Relaxed structures from a DFT study of the coincidence interface of Cu(111) with Mo(110)

They can include metastable forms and reference structures, such as a clean host or a free molecule. Learned potentials proposed many of the starting structures, and made any amorphous part.

A slab (Cu75Mo64), relaxed in r2SCAN with the first 16 atoms held:
139
Lattice="0 8.7579 0 -12.641 0 0 0 0 27.9453" pbc="T T F"
Mo -11.071 0 21.947
Mo -7.911 0 21.947
Mo -4.751 0 21.947
Mo -1.59 0 21.947
Mo -9.491 2.189 21.947
Mo -6.331 2.189 21.947
Mo -3.17 2.189 21.947
Mo -0.01 2.189 21.947
Mo -11.071 4.379 21.947
Mo -7.911 4.379 21.947
Mo -4.751 4.379 21.947
Mo -1.59 4.379 21.947
Mo -9.491 6.568 21.947
Mo -6.331 6.568 21.947
Mo -3.17 6.568 21.947
Mo -0.01 6.568 21.947
Cu -10.647 0.335 7.11
Cu -8.128 0.337 7.124
Cu -11.912 2.533 7.119
Cu -9.378 2.521 7.126
Cu -6.865 2.533 7.126
Cu -10.645 4.712 7.108
Cu -8.132 4.719 7.11
Cu -0.54 4.746 7.142
Cu -5.605 4.752 7.136
Cu -11.918 6.917 7.114
Cu -9.389 6.904 7.107
Cu -6.873 6.917 7.129
Cu -5.604 0.359 7.176
Cu -3.094 0.392 7.213
Cu -0.554 0.367 7.151
Cu -4.343 2.581 7.173
Cu -1.813 2.578 7.171
Cu -3.074 4.781 7.18
Cu -4.347 6.959 7.203
Cu -1.82 6.958 7.177
Cu -11.893 3.991 9.143
Cu -6.882 3.973 9.144
Cu -10.636 6.148 9.142
Cu -11.901 8.372 9.142
Cu -8.111 1.744 9.192
Cu -10.622 1.766 9.151
Cu -5.61 1.821 9.183
Cu -3.076 1.913 9.221
Cu -0.531 1.852 9.17
Cu -9.372 3.938 9.174
Cu -4.349 4.093 9.202
Cu -1.807 4.086 9.201
Cu -8.143 6.141 9.167
Cu -5.64 6.219 9.197
Cu -0.539 6.234 9.168
Cu -3.089 6.288 9.241
Cu -9.378 8.323 9.173
Cu -6.88 8.333 9.185
Cu -1.824 8.463 9.22
Cu -4.389 8.421 9.294
Cu -6.742 0.883 11.228
Cu -11.91 1.077 11.168
Cu -4.303 1.261 11.245
Cu -10.659 3.162 11.206
Cu -5.591 3.307 11.18
Cu -0.537 3.387 11.201
Cu -6.878 5.352 11.187
Cu -11.924 5.457 11.164
Cu -10.663 7.542 11.205
Cu -0.526 7.764 11.207
Cu -9.369 0.908 11.261
Cu -1.784 1.287 11.283
Cu -8.085 3.073 11.263
Cu -3.091 3.535 11.301
Cu -9.397 5.295 11.256
Cu -4.428 5.736 11.269
Cu -1.804 5.669 11.281
Cu -8.074 7.488 11.251
Cu -3.08 7.875 11.317
Cu -11.025 0.097 13.242
Cu -0.014 2.149 13.245
Cu -6.361 2.231 13.236
Cu -4.757 4.334 13.248
Cu -11.037 4.48 13.24
Cu -7.944 4.521 13.249
Cu -0.031 6.522 13.248
Cu -9.466 6.728 13.248
Cu -6.379 6.682 13.162
Cu -4.757 8.639 13.182
Cu -7.96 0.15 13.251
Cu -3.166 2.063 13.274
Cu -9.492 2.348 13.254
Cu -1.6 4.248 13.268
Cu -3.152 6.426 13.278
Cu -1.611 8.631 13.271
Mo -9.498 0.007 15.345
Mo -6.336 0.003 15.298
Mo -11.075 2.193 15.329
Mo -7.917 2.196 15.33
Mo -4.765 2.187 15.32
Mo -1.588 2.182 15.332
Mo -9.496 4.386 15.338
Mo -6.342 4.38 15.32
Mo -3.18 4.372 15.33
Mo -0.005 4.377 15.324
Mo -11.071 6.574 15.319
Mo -7.902 6.575 15.32
Mo -4.775 6.565 15.297
Mo -1.587 6.561 15.34
Mo -3.196 8.751 15.317
Mo -0.006 8.754 15.319
Mo -11.075 0.002 17.543
Mo -7.913 0.005 17.542
Mo -9.494 2.197 17.549
Mo -6.333 2.189 17.537
Mo -3.174 2.182 17.54
Mo -0.014 2.187 17.541
Mo -11.074 4.384 17.543
Mo -7.913 4.386 17.544
Mo -4.754 4.378 17.535
Mo -1.594 4.373 17.544
Mo -9.493 6.574 17.545
Mo -6.333 6.573 17.534
Mo -3.175 6.563 17.538
Mo -0.014 6.568 17.541
Mo -4.754 8.753 17.532
Mo -1.595 8.754 17.54
Mo -9.494 0.001 19.795
Mo -6.333 0 19.79
Mo -3.174 -0.001 19.792
Mo -0.015 0 19.793
Mo -11.075 2.19 19.793
Mo -7.913 2.19 19.794
Mo -4.753 2.189 19.789
Mo -1.594 2.188 19.793
Mo -9.494 4.381 19.796
Mo -6.333 4.38 19.79
Mo -3.174 4.379 19.792
Mo -0.014 4.379 19.792
Mo -11.075 6.569 19.794
Mo -7.913 6.569 19.793
Mo -4.753 6.569 19.79
Mo -1.594 6.568 19.793

A slab (Cu80Mo64), relaxed in r2SCAN with the first 16 atoms held:
144
Lattice="0 8.7579 0 -12.641 0 0 0 0 27.9453" pbc="T T F"
Mo -11.07 0 21.947
Mo -7.91 0 21.947
Mo -4.749 0 21.947
Mo -1.589 0 21.947
Mo -9.49 2.189 21.947
Mo -6.329 2.189 21.947
Mo -3.169 2.189 21.947
Mo -0.009 2.189 21.947
Mo -11.07 4.379 21.947
Mo -7.91 4.379 21.947
Mo -4.749 4.379 21.947
Mo -1.589 4.379 21.947
Mo -9.49 6.568 21.947
Mo -6.329 6.568 21.947
Mo -3.169 6.568 21.947
Mo -0.009 6.568 21.947
Cu -12.536 3.28 6.85
Cu -12.536 7.659 6.85
Cu -11.271 1.091 6.852
Cu -8.741 1.102 6.886
Cu -6.215 1.117 6.919
Cu -3.69 1.108 6.9
Cu -1.161 1.093 6.859
Cu -10.005 3.284 6.864
Cu -7.477 3.301 6.907
Cu -4.953 3.305 6.916
Cu -2.426 3.289 6.878
Cu -11.271 5.47 6.852
Cu -8.741 5.481 6.886
Cu -6.215 5.496 6.919
Cu -3.69 5.487 6.9
Cu -1.161 5.472 6.859
Cu -10.005 7.663 6.864
Cu -7.477 7.679 6.907
Cu -4.953 7.684 6.916
Cu -2.426 7.668 6.878
Cu -12.537 0.347 8.894
Cu -10.022 0.354 8.902
Cu -2.417 0.364 8.916
Cu -11.282 2.537 8.893
Cu -1.153 2.541 8.898
Cu -8.756 2.56 8.924
Cu -3.685 2.573 8.942
Cu -12.537 4.726 8.894
Cu -10.022 4.733 8.902
Cu -2.417 4.743 8.916
Cu -11.282 6.916 8.893
Cu -8.756 6.939 8.924
Cu -1.153 6.92 8.898
Cu -3.685 6.952 8.942
Cu -7.488 0.389 8.95
Cu -4.954 0.398 8.96
Cu -6.22 2.59 8.963
Cu -7.488 4.768 8.95
Cu -4.954 4.777 8.96
Cu -6.22 6.969 8.963
Cu -12.537 1.745 10.969
Cu -10.041 1.778 10.953
Cu -2.404 1.808 10.962
Cu -7.498 1.878 10.999
Cu -4.954 1.899 11.015
Cu -11.293 3.938 10.963
Cu -8.774 4.017 10.97
Cu -1.144 3.955 10.957
Cu -6.225 4.093 11.021
Cu -3.679 4.052 10.988
Cu -12.537 6.124 10.969
Cu -10.041 6.157 10.953
Cu -2.404 6.187 10.962
Cu -7.498 6.257 10.999
Cu -4.954 6.278 11.015
Cu -11.293 8.317 10.963
Cu -1.144 8.334 10.957
Cu -8.774 8.396 10.97
Cu -3.679 8.431 10.988
Cu -6.225 8.472 11.021
Cu -1.179 0.942 13.046
Cu -8.763 1.141 13.02
Cu -10.016 3.177 13.027
Cu -2.433 3.27 13.014
Cu -1.179 5.321 13.046
Cu -8.763 5.52 13.02
Cu -10.016 7.556 13.027
Cu -2.433 7.649 13.014
Cu -11.276 0.886 13.075
Cu -3.685 1.237 13.051
Cu -6.234 1.369 13.124
Cu -12.552 3.058 13.088
Cu -7.508 3.476 13.076
Cu -4.95 3.538 13.113
Cu -11.276 5.265 13.075
Cu -3.685 5.616 13.051
Cu -6.234 5.748 13.124
Cu -12.552 7.437 13.088
Cu -7.508 7.855 13.076
Cu -4.95 7.917 13.113
Mo -9.493 0.011 15.314
Mo -0.011 0.051 15.331
Mo -11.073 2.234 15.325
Mo -7.911 2.164 15.329
Mo -4.753 2.151 15.342
Mo -1.592 2.219 15.318
Mo -6.331 4.334 15.347
Mo -9.493 4.39 15.314
Mo -3.171 4.37 15.32
Mo -0.011 4.43 15.331
Mo -7.911 6.543 15.329
Mo -4.753 6.53 15.342
Mo -11.073 6.613 15.325
Mo -1.592 6.598 15.318
Mo -6.331 8.713 15.347
Mo -3.171 8.749 15.32
Mo -11.073 0.018 17.547
Mo -1.592 0.013 17.546
Mo -9.493 2.194 17.546
Mo -3.171 2.186 17.548
Mo -0.012 2.212 17.548
Mo -11.073 4.397 17.547
Mo -1.592 4.392 17.546
Mo -9.493 6.573 17.546
Mo -3.171 6.565 17.548
Mo -0.012 6.591 17.548
Mo -6.333 2.17 17.555
Mo -7.914 4.368 17.55
Mo -4.751 4.362 17.554
Mo -6.333 6.548 17.555
Mo -7.914 8.747 17.55
Mo -4.751 8.741 17.554
Mo -9.492 0.001 19.794
Mo -0.011 0.005 19.795
Mo -11.072 2.194 19.794
Mo -7.912 2.186 19.796
Mo -4.751 2.185 19.797
Mo -1.59 2.192 19.794
Mo -9.492 4.38 19.794
Mo -6.332 4.373 19.798
Mo -3.17 4.378 19.795
Mo -0.011 4.384 19.795
Mo -11.072 6.573 19.794
Mo -7.912 6.565 19.796
Mo -4.751 6.564 19.797
Mo -1.59 6.571 19.794
Mo -6.332 8.752 19.798
Mo -3.17 8.757 19.795

A slab (Cu81Mo64), relaxed in r2SCAN with the first 16 atoms held:
145
Lattice="0 8.7579 0 -12.641 0 0 0 0 27.9453" pbc="T T F"
Mo -11.084 0 21.947
Mo -7.924 0 21.947
Mo -4.763 0 21.947
Mo -1.603 0 21.947
Mo -9.504 2.189 21.947
Mo -6.343 2.189 21.947
Mo -3.183 2.189 21.947
Mo -0.023 2.189 21.947
Mo -11.084 4.379 21.947
Mo -7.924 4.379 21.947
Mo -4.763 4.379 21.947
Mo -1.603 4.379 21.947
Mo -9.504 6.568 21.947
Mo -6.343 6.568 21.947
Mo -3.183 6.568 21.947
Mo -0.023 6.568 21.947
Cu -11.394 1.085 6.722
Cu -1.293 1.085 6.722
Cu -0.023 7.633 6.719
Cu -8.842 1.111 6.75
Cu -6.343 1.116 6.832
Cu -3.845 1.111 6.75
Cu -10.134 3.269 6.796
Cu -7.6 3.309 6.819
Cu -5.087 3.309 6.819
Cu -2.553 3.269 6.796
Cu -0.023 3.259 6.801
Cu -11.405 5.432 6.777
Cu -1.282 5.432 6.777
Cu -8.878 5.473 6.832
Cu -3.809 5.473 6.832
Cu -10.133 7.644 6.753
Cu -2.554 7.644 6.753
Cu -6.343 5.499 6.855
Cu -7.609 7.675 6.852
Cu -5.078 7.675 6.852
Cu -0.023 0.331 8.728
Cu -10.081 0.383 8.713
Cu -2.606 0.383 8.713
Cu -11.407 2.508 8.834
Cu -1.28 2.508 8.834
Cu -8.86 2.573 8.839
Cu -3.827 2.573 8.839
Cu -11.415 6.865 8.768
Cu -1.272 6.865 8.768
Cu -7.596 0.397 8.879
Cu -5.09 0.397 8.879
Cu -6.343 2.6 8.87
Cu -10.152 4.709 8.852
Cu -2.535 4.709 8.852
Cu -0.023 4.704 8.884
Cu -7.614 4.775 8.886
Cu -5.073 4.775 8.886
Cu -8.896 6.939 8.872
Cu -3.791 6.939 8.872
Cu -6.343 6.966 8.908
Cu -11.237 8.351 10.626
Cu -1.45 8.351 10.626
Cu -0.023 1.673 10.924
Cu -10.1 1.791 10.859
Cu -2.587 1.791 10.859
Cu -7.593 1.898 10.923
Cu -5.094 1.898 10.923
Cu -11.417 3.895 10.926
Cu -1.27 3.895 10.926
Cu -8.881 4.033 10.927
Cu -3.806 4.033 10.927
Cu -6.343 4.095 10.946
Cu -10.165 6.137 10.898
Cu -2.522 6.137 10.898
Cu -7.609 6.25 10.95
Cu -5.078 6.25 10.95
Cu -8.842 8.392 10.916
Cu -3.845 8.392 10.916
Cu -0.023 6.154 11.042
Cu -6.343 8.464 10.978
Cu -0.023 8.322 12.363
Cu -11.145 1.072 13.045
Cu -8.752 1.11 12.957
Cu -3.935 1.11 12.957
Cu -1.542 1.072 13.045
Cu -9.954 3.14 13.004
Cu -2.733 3.14 13.004
Cu -7.571 3.501 13.047
Cu -5.116 3.501 13.047
Cu -8.84 5.583 13.005
Cu -3.847 5.583 13.005
Cu -10.258 7.568 12.954
Cu -2.429 7.568 12.954
Cu -6.343 1.332 13.07
Cu -0.023 3.008 13.075
Cu -11.204 5.06 13.057
Cu -1.483 5.06 13.057
Cu -6.343 5.714 13.095
Cu -7.623 7.81 13.056
Cu -5.064 7.81 13.056
Cu -0.023 6.654 13.69
Mo -0.023 0.076 15.244
Mo -11.094 2.249 15.319
Mo -7.923 2.155 15.301
Mo -4.764 2.155 15.301
Mo -1.593 2.249 15.319
Mo -6.343 4.326 15.339
Mo -9.461 4.374 15.314
Mo -3.226 4.374 15.314
Mo -0.023 4.428 15.344
Mo -7.902 6.534 15.331
Mo -4.785 6.534 15.331
Mo -6.343 8.721 15.312
Mo -9.487 8.754 15.28
Mo -3.2 8.754 15.28
Mo -10.946 6.575 15.406
Mo -1.741 6.575 15.406
Mo -11.088 0.023 17.523
Mo -1.599 0.023 17.523
Mo -9.504 2.188 17.533
Mo -6.343 2.163 17.543
Mo -3.183 2.188 17.533
Mo -0.023 2.203 17.538
Mo -0.023 6.598 17.543
Mo -7.924 8.749 17.539
Mo -4.763 8.749 17.539
Mo -11.082 4.387 17.561
Mo -7.92 4.359 17.552
Mo -4.767 4.359 17.552
Mo -1.605 4.387 17.561
Mo -9.493 6.571 17.567
Mo -6.343 6.553 17.551
Mo -3.194 6.571 17.567
Mo -9.507 0.003 19.791
Mo -3.18 0.003 19.791
Mo -0.023 0.008 19.787
Mo -11.085 2.19 19.793
Mo -7.926 2.184 19.792
Mo -4.761 2.184 19.792
Mo -1.602 2.19 19.793
Mo -9.505 4.375 19.795
Mo -6.343 4.372 19.797
Mo -3.182 4.375 19.795
Mo -0.023 4.383 19.791
Mo -11.086 6.576 19.794
Mo -7.924 6.566 19.797
Mo -4.763 6.566 19.797
Mo -1.601 6.576 19.794
Mo -6.343 8.755 19.797

A slab (Cu76Mo64), relaxed in r2SCAN with the first 16 atoms held:
140
Lattice="0 8.7579 0 -12.641 0 0 0 0 27.9453" pbc="T T F"
Mo -11.084 0 21.947
Mo -7.923 0 21.947
Mo -4.763 0 21.947
Mo -1.603 0 21.947
Mo -9.504 2.189 21.947
Mo -6.343 2.189 21.947
Mo -3.183 2.189 21.947
Mo -0.023 2.189 21.947
Mo -11.084 4.379 21.947
Mo -7.923 4.379 21.947
Mo -4.763 4.379 21.947
Mo -1.603 4.379 21.947
Mo -9.504 6.568 21.947
Mo -6.343 6.568 21.947
Mo -3.183 6.568 21.947
Mo -0.023 6.568 21.947
Cu -7.442 0.349 7.086
Cu -4.925 0.347 7.091
Cu -12.506 0.391 7.133
Cu -9.975 0.377 7.115
Cu -2.399 0.359 7.093
Cu -8.708 2.549 7.093
Cu -6.181 2.536 7.091
Cu -3.665 2.538 7.086
Cu -11.242 2.58 7.133
Cu -1.131 2.566 7.115
Cu -7.442 4.728 7.086
Cu -4.925 4.725 7.091
Cu -2.399 4.738 7.093
Cu -12.506 4.77 7.133
Cu -9.975 4.756 7.115
Cu -8.708 6.928 7.093
Cu -6.181 6.915 7.091
Cu -3.665 6.917 7.086
Cu -1.131 6.945 7.115
Cu -11.242 6.959 7.133
Cu -7.43 1.786 9.125
Cu -4.93 1.772 9.148
Cu -2.411 1.816 9.123
Cu -9.97 1.86 9.146
Cu -8.695 4.005 9.123
Cu -6.177 3.961 9.148
Cu -3.677 3.975 9.125
Cu -1.137 4.049 9.146
Cu -9.97 6.239 9.146
Cu -7.43 6.165 9.125
Cu -4.93 6.151 9.148
Cu -2.411 6.195 9.123
Cu -6.177 8.34 9.148
Cu -8.695 8.384 9.123
Cu -3.677 8.354 9.125
Cu -1.137 8.428 9.146
Cu -12.506 1.89 9.174
Cu -11.241 4.079 9.174
Cu -12.506 6.269 9.174
Cu -11.241 8.458 9.174
Cu -6.198 0.94 11.235
Cu -3.642 0.993 11.183
Cu -8.719 1.088 11.15
Cu -1.134 1.19 11.193
Cu -4.909 3.13 11.235
Cu -7.464 3.183 11.183
Cu -2.387 3.277 11.15
Cu -9.972 3.38 11.193
Cu -6.198 5.319 11.235
Cu -3.642 5.372 11.183
Cu -8.719 5.467 11.15
Cu -1.134 5.569 11.193
Cu -4.909 7.509 11.235
Cu -7.464 7.562 11.183
Cu -2.387 7.656 11.15
Cu -9.972 7.759 11.193
Cu -11.232 1.257 11.255
Cu -12.515 3.446 11.255
Cu -11.232 5.636 11.255
Cu -12.515 7.825 11.255
Cu -7.873 0.088 13.232
Cu -4.794 0.164 13.241
Cu -9.522 2.117 13.238
Cu -3.234 2.278 13.232
Cu -6.312 2.353 13.241
Cu -1.584 4.306 13.238
Cu -7.873 4.467 13.232
Cu -4.794 4.543 13.241
Cu -9.522 6.496 13.238
Cu -6.312 6.732 13.241
Cu -3.234 6.657 13.232
Cu -1.584 8.685 13.238
Cu -0.003 2.033 13.254
Cu -11.104 4.222 13.254
Cu -0.003 6.412 13.254
Cu -11.104 8.601 13.254
Mo -6.342 0.004 15.336
Mo -3.185 0.003 15.314
Mo -11.08 2.183 15.331
Mo -7.922 2.192 15.314
Mo -4.764 2.193 15.336
Mo -1.612 2.186 15.311
Mo -9.495 4.375 15.311
Mo -6.342 4.383 15.336
Mo -3.185 4.382 15.314
Mo -0.026 4.373 15.331
Mo -11.08 6.562 15.331
Mo -7.922 6.571 15.314
Mo -4.764 6.572 15.336
Mo -1.612 6.565 15.311
Mo -9.495 8.754 15.311
Mo -0.026 8.752 15.331
Mo -7.925 0.002 17.539
Mo -4.762 0.005 17.546
Mo -9.503 2.187 17.537
Mo -6.345 2.194 17.546
Mo -3.182 2.191 17.539
Mo -0.024 2.184 17.542
Mo -11.083 4.373 17.542
Mo -7.925 4.381 17.539
Mo -4.762 4.384 17.546
Mo -1.603 4.376 17.537
Mo -9.503 6.566 17.537
Mo -6.345 6.573 17.546
Mo -3.182 6.57 17.539
Mo -0.024 6.563 17.542
Mo -11.083 8.752 17.542
Mo -1.603 8.755 17.537
Mo -9.504 -0.001 19.791
Mo -6.344 0.001 19.795
Mo -3.182 0 19.792
Mo -11.084 2.188 19.792
Mo -7.924 2.19 19.792
Mo -4.763 2.19 19.795
Mo -1.602 2.189 19.791
Mo -9.504 4.378 19.791
Mo -6.344 4.38 19.795
Mo -3.182 4.379 19.792
Mo -0.023 4.378 19.792
Mo -11.084 6.567 19.792
Mo -7.924 6.569 19.792
Mo -4.763 6.569 19.795
Mo -1.602 6.568 19.791
Mo -0.023 8.757 19.792

A slab (Cu76Mo64), relaxed in r2SCAN with the first 16 atoms held:
140
Lattice="0 8.7579 0 -12.641 0 0 0 0 27.9453" pbc="T T F"
Mo -11.077 0 21.947
Mo -7.917 0 21.947
Mo -4.757 0 21.947
Mo -1.597 0 21.947
Mo -9.497 2.189 21.947
Mo -6.337 2.189 21.947
Mo -3.177 2.189 21.947
Mo -0.017 2.189 21.947
Mo -11.077 4.379 21.947
Mo -7.917 4.379 21.947
Mo -4.757 4.379 21.947
Mo -1.597 4.379 21.947
Mo -9.497 6.568 21.947
Mo -6.337 6.568 21.947
Mo -3.177 6.568 21.947
Mo -0.017 6.568 21.947
Cu -5.043 0.35 7.089
Cu -12.621 0.396 7.134
Cu -10.089 0.373 7.105
Cu -7.557 0.35 7.088
Cu -2.513 0.369 7.1
Cu -8.822 2.547 7.088
Cu -6.299 2.539 7.092
Cu -3.78 2.544 7.086
Cu -11.356 2.579 7.128
Cu -1.245 2.576 7.124
Cu -7.557 4.729 7.088
Cu -5.043 4.729 7.089
Cu -2.513 4.748 7.1
Cu -12.621 4.775 7.134
Cu -10.089 4.752 7.105
Cu -8.822 6.926 7.088
Cu -6.299 6.918 7.092
Cu -3.78 6.923 7.086
Cu -11.356 6.958 7.128
Cu -1.245 6.955 7.124
Cu -10.081 1.846 9.136
Cu -7.548 1.782 9.133
Cu -5.051 1.779 9.139
Cu -2.523 1.835 9.13
Cu -8.808 3.994 9.12
Cu -3.793 3.988 9.12
Cu -10.081 6.225 9.136
Cu -7.548 6.16 9.133
Cu -5.051 6.158 9.139
Cu -2.523 6.214 9.13
Cu -8.808 8.373 9.12
Cu -3.793 8.367 9.12
Cu -12.621 1.897 9.179
Cu -6.299 3.963 9.152
Cu -11.354 4.074 9.164
Cu -1.248 4.067 9.157
Cu -12.621 6.276 9.179
Cu -6.299 8.342 9.152
Cu -1.248 8.446 9.157
Cu -11.354 8.453 9.164
Cu -6.304 0.937 11.243
Cu -3.762 1.029 11.162
Cu -8.837 1.051 11.155
Cu -11.345 1.241 11.236
Cu -1.255 1.226 11.221
Cu -5.019 3.147 11.219
Cu -7.582 3.16 11.207
Cu -10.093 3.346 11.168
Cu -2.505 3.323 11.158
Cu -6.304 5.316 11.243
Cu -8.837 5.43 11.155
Cu -3.762 5.408 11.162
Cu -11.345 5.62 11.236
Cu -1.255 5.605 11.221
Cu -7.582 7.538 11.207
Cu -5.019 7.526 11.219
Cu -10.093 7.725 11.168
Cu -2.505 7.702 11.158
Cu -12.623 3.459 11.264
Cu -12.623 7.838 11.264
Cu -7.865 0.131 13.235
Cu -4.805 0.148 13.237
Cu -9.489 2.182 13.234
Cu -3.207 2.223 13.231
Cu -6.329 2.364 13.243
Cu -11.106 4.246 13.248
Cu -1.567 4.264 13.244
Cu -7.865 4.51 13.235
Cu -4.805 4.527 13.237
Cu -9.489 6.561 13.234
Cu -3.207 6.602 13.231
Cu -6.329 6.743 13.243
Cu -11.106 8.625 13.248
Cu -1.567 8.643 13.244
Cu -0.01 2.027 13.256
Cu -0.01 6.406 13.256
Mo -9.491 0 15.31
Mo -6.337 0.004 15.34
Mo -3.182 0 15.31
Mo -11.071 2.184 15.324
Mo -7.916 2.193 15.323
Mo -4.759 2.193 15.329
Mo -1.605 2.185 15.317
Mo -9.491 4.379 15.31
Mo -6.337 4.383 15.34
Mo -3.182 4.379 15.31
Mo -0.017 4.374 15.334
Mo -11.071 6.563 15.324
Mo -7.916 6.572 15.323
Mo -4.759 6.572 15.329
Mo -1.605 6.563 15.317
Mo -0.017 8.753 15.334
Mo -7.919 0.004 17.542
Mo -4.755 0.004 17.544
Mo -9.498 2.189 17.536
Mo -6.338 2.195 17.548
Mo -3.176 2.189 17.536
Mo -0.018 2.184 17.542
Mo -11.077 4.375 17.54
Mo -7.919 4.383 17.542
Mo -4.755 4.383 17.544
Mo -1.598 4.375 17.538
Mo -9.498 6.568 17.536
Mo -6.338 6.574 17.548
Mo -3.176 6.568 17.536
Mo -0.018 6.563 17.542
Mo -11.077 8.754 17.54
Mo -1.598 8.754 17.538
Mo -9.498 0 19.791
Mo -6.337 0.001 19.795
Mo -3.176 0 19.791
Mo -0.017 -0.001 19.793
Mo -11.078 2.189 19.792
Mo -7.918 2.19 19.793
Mo -4.756 2.19 19.793
Mo -1.596 2.189 19.792
Mo -9.498 4.379 19.791
Mo -6.337 4.38 19.795
Mo -3.176 4.379 19.791
Mo -0.017 4.378 19.793
Mo -11.078 6.568 19.792
Mo -7.918 6.569 19.793
Mo -4.756 6.569 19.793
Mo -1.596 6.568 19.792

A slab (Cu77Mo64), relaxed in r2SCAN with the first 16 atoms held:
141
Lattice="0 8.7579 0 -12.641 0 0 0 0 27.9453" pbc="T T F"
Mo -11.071 0 21.947
Mo -7.911 0 21.947
Mo -4.751 0 21.947
Mo -1.59 0 21.947
Mo -9.491 2.189 21.947
Mo -6.331 2.189 21.947
Mo -3.171 2.189 21.947
Mo -0.01 2.189 21.947
Mo -11.071 4.379 21.947
Mo -7.911 4.379 21.947
Mo -4.751 4.379 21.947
Mo -1.59 4.379 21.947
Mo -9.491 6.568 21.947
Mo -6.331 6.568 21.947
Mo -3.171 6.568 21.947
Mo -0.01 6.568 21.947
Cu -11.841 0.379 7.029
Cu -4.248 0.371 7.033
Cu -1.72 0.375 7.019
Cu -10.569 2.579 7.042
Cu -2.987 2.561 7.048
Cu -0.458 2.568 7.014
Cu -11.837 4.761 7.021
Cu -1.732 4.751 7.05
Cu -5.511 6.94 7.033
Cu -2.984 6.936 7.035
Cu -0.47 6.941 7.037
Cu -10.575 6.957 7.039
Cu -9.31 0.396 7.056
Cu -6.779 0.389 7.062
Cu -8.04 2.58 7.07
Cu -5.512 2.565 7.065
Cu -4.247 4.744 7.055
Cu -9.301 4.776 7.056
Cu -6.774 4.757 7.056
Cu -8.043 6.966 7.057
Cu -11.843 1.837 9.058
Cu -4.24 1.806 9.088
Cu -1.704 1.821 9.065
Cu -9.311 1.871 9.101
Cu -6.778 1.861 9.115
Cu -8.046 4.05 9.101
Cu -5.501 4.024 9.105
Cu -2.985 3.992 9.116
Cu -0.462 4.014 9.057
Cu -10.576 4.055 9.072
Cu -11.851 6.214 9.058
Cu -6.783 6.22 9.069
Cu -4.229 6.198 9.074
Cu -1.734 6.187 9.109
Cu -9.32 6.265 9.092
Cu -10.582 8.427 9.076
Cu -5.51 8.386 9.062
Cu -2.959 8.387 9.061
Cu -0.472 8.388 9.074
Cu -8.059 8.453 9.103
Cu -5.545 1.047 11.11
Cu -0.417 1.035 11.147
Cu -10.587 1.147 11.121
Cu -2.905 1.067 11.11
Cu -1.658 3.232 11.146
Cu -11.827 3.284 11.098
Cu -0.427 5.424 11.126
Cu -10.596 5.54 11.142
Cu -8.115 5.527 11.127
Cu -5.494 5.545 11.111
Cu -11.829 7.659 11.091
Cu -6.849 7.678 11.089
Cu -4.181 7.674 11.08
Cu -8.036 1.22 11.222
Cu -4.277 3.196 11.172
Cu -9.362 3.356 11.157
Cu -6.762 3.393 11.185
Cu -3.002 5.372 11.21
Cu -1.689 7.569 11.201
Cu -9.34 7.777 11.208
Cu -4.19 0.756 13.125
Cu -6.844 5.84 13.143
Cu -5.515 7.677 13.081
Cu -1.622 0.259 13.22
Cu -9.513 1.87 13.214
Cu -6.391 2.029 13.222
Cu -0.099 2.362 13.209
Cu -2.885 2.696 13.184
Cu -8.158 3.897 13.2
Cu -10.998 4.259 13.215
Cu -4.665 4.54 13.216
Cu -1.55 4.728 13.205
Cu -9.439 6.335 13.228
Cu -0.071 6.748 13.204
Cu -3.117 6.837 13.219
Cu -7.932 8.502 13.229
Cu -11.036 8.636 13.208
Mo -6.286 0.046 15.319
Mo -0.006 0.008 15.302
Mo -11.083 2.189 15.299
Mo -7.925 2.162 15.331
Mo -4.715 2.238 15.296
Mo -6.351 4.329 15.297
Mo -12.638 4.379 15.304
Mo -9.495 4.391 15.35
Mo -3.145 4.406 15.331
Mo -4.783 6.52 15.315
Mo -11.076 6.562 15.295
Mo -1.588 6.582 15.334
Mo -9.49 8.744 15.325
Mo -1.584 2.175 15.353
Mo -7.902 6.598 15.358
Mo -3.173 8.726 15.354
Mo -4.748 0.005 17.536
Mo -1.588 0.001 17.549
Mo -9.494 2.181 17.544
Mo -6.328 2.19 17.545
Mo -3.168 2.198 17.547
Mo -0.007 2.191 17.533
Mo -11.069 4.378 17.531
Mo -7.909 4.369 17.546
Mo -4.75 4.377 17.545
Mo -1.583 4.387 17.548
Mo -9.49 6.568 17.545
Mo -6.329 6.563 17.536
Mo -0.006 6.572 17.536
Mo -11.07 8.755 17.534
Mo -7.906 0 17.552
Mo -3.172 6.568 17.554
Mo -9.489 0 19.795
Mo -6.33 0 19.791
Mo -3.168 0 19.795
Mo -0.007 0 19.79
Mo -11.069 2.19 19.789
Mo -7.909 2.19 19.796
Mo -4.749 2.189 19.792
Mo -1.588 2.189 19.795
Mo -9.491 4.379 19.794
Mo -6.33 4.379 19.792
Mo -3.17 4.379 19.797
Mo -0.009 4.379 19.79
Mo -11.071 6.568 19.789
Mo -7.911 6.569 19.795
Mo -4.75 6.569 19.791
Mo -1.589 6.569 19.796
